Relaxed structures from a DFT study of the reaction NH3(g) + H* → NH2* + H2(g) (exchange with a surface group; the molecule's H atom bonds to the surface group's H atom, and the rest of the molecule stays on the surface) at a surface Ga atom on H-covered GaN(0001)

They can include metastable forms and reference structures, such as a clean host or a free molecule. Learned potentials proposed many of the starting structures, and made any amorphous part.

A slab (B3F9Ga48H21N49), relaxed in r2SCAN+rVV10 with the first 45 atoms held:
130
Lattice="11.0051 0 0 -5.5026 9.5307 0 0 0 25" pbc="T T F"
F 3.091 1.156 6
F 8.459 2.099 6
F -0.544 3.099 6
F -2.412 4.332 6
F 2.956 5.276 6
F 4.958 6.276 6
F 3.091 7.509 6
F -2.546 8.453 6
F -0.544 9.453 6
B 3.668 0 6.457
B -1.834 3.177 6.457
B 3.668 6.354 6.457
H 9.171 0 6.987
H 0.917 1.588 6.987
H 6.42 1.588 6.987
H 3.668 3.177 6.987
H 0.917 4.765 6.987
H 6.42 4.765 6.987
H -1.834 6.354 6.987
H -4.585 7.942 6.987
H 0.917 7.942 6.987
N 3.668 0 7.997
N 9.171 0 7.997
N 0.917 1.588 7.997
N 6.42 1.588 7.997
N -1.834 3.177 7.997
N 3.668 3.177 7.997
N 0.917 4.765 7.997
N 6.42 4.765 7.997
N -1.834 6.354 7.997
N 3.668 6.354 7.997
N -4.585 7.942 7.997
N 0.917 7.942 7.997
Ga 1.834 0 8.635
Ga 7.337 0 8.635
Ga -0.917 1.588 8.635
Ga 4.586 1.588 8.635
Ga 1.834 3.177 8.635
Ga 7.337 3.177 8.635
Ga -0.917 4.765 8.635
Ga 4.585 4.765 8.635
Ga -3.668 6.354 8.635
Ga 1.834 6.354 8.635
Ga -0.917 7.942 8.635
Ga 4.585 7.942 8.635
N 1.828 0 10.576
N 7.336 0 10.566
N -0.915 1.585 10.581
N 4.588 1.593 10.576
N 1.834 3.176 10.566
N 7.333 3.176 10.581
N -0.916 4.769 10.581
N 4.587 4.762 10.581
N -3.668 6.354 10.566
N 1.83 6.354 10.581
N -0.914 7.937 10.575
N 4.588 7.946 10.581
Ga 3.669 0 11.217
Ga 9.169 0 11.224
Ga 0.92 1.587 11.227
Ga 6.417 1.587 11.228
Ga -1.834 3.177 11.225
Ga 3.668 3.174 11.228
Ga 0.918 4.764 11.224
Ga 6.421 4.767 11.224
Ga -1.834 6.357 11.228
Ga 3.668 6.354 11.224
Ga -4.583 7.943 11.228
Ga 0.915 7.944 11.228
N 3.668 0 13.163
N 9.165 0 13.162
N 0.924 1.59 13.163
N 6.418 1.581 13.163
N -1.834 3.177 13.194
N 3.663 3.171 13.164
N 0.92 4.761 13.163
N 6.422 4.77 13.163
N -1.84 6.359 13.163
N 3.668 6.354 13.194
N -4.578 7.94 13.163
N 0.915 7.95 13.164
Ga 1.834 0 13.82
Ga 7.335 0 13.846
Ga -0.898 1.563 13.8
Ga 4.586 1.589 13.821
Ga 1.835 3.175 13.846
Ga 7.305 3.173 13.8
Ga 4.598 4.736 13.8
Ga -0.905 4.795 13.8
Ga -3.667 6.355 13.846
Ga 1.802 6.358 13.8
Ga -0.917 7.942 13.82
Ga 4.605 7.968 13.8
N 1.824 0 15.752
N 7.339 0 15.761
N -0.905 1.567 15.766
N 4.591 1.597 15.752
N 1.833 3.179 15.761
N 7.312 3.177 15.766
N 4.598 4.744 15.767
N -0.905 4.786 15.766
N 1.81 6.354 15.767
N 7.335 6.352 15.761
N -0.913 7.933 15.752
N 4.598 7.963 15.767
Ga -1.834 3.177 16.032
Ga 3.668 6.354 16.032
Ga 3.668 0 16.285
Ga 9.144 0.001 16.515
Ga 0.936 1.595 16.491
Ga 6.416 1.568 16.491
Ga 3.653 3.163 16.486
Ga 0.93 4.741 16.515
Ga 6.434 4.789 16.515
Ga -1.85 6.367 16.491
Ga -4.566 7.936 16.485
Ga 0.913 7.963 16.486
H 3.672 3.13 18.048
H -4.545 7.97 18.048
H 0.874 7.962 18.048
H 0.952 1.565 18.05
H 6.382 1.57 18.051
H 0.916 4.77 18.066
H 6.416 4.763 18.067
H -1.831 6.396 18.05
H 3.673 9.53 18.066
N -1.838 9.529 18.326
H 3.844 0.935 18.683
H -1.117 8.902 18.682
H -2.742 9.215 18.676
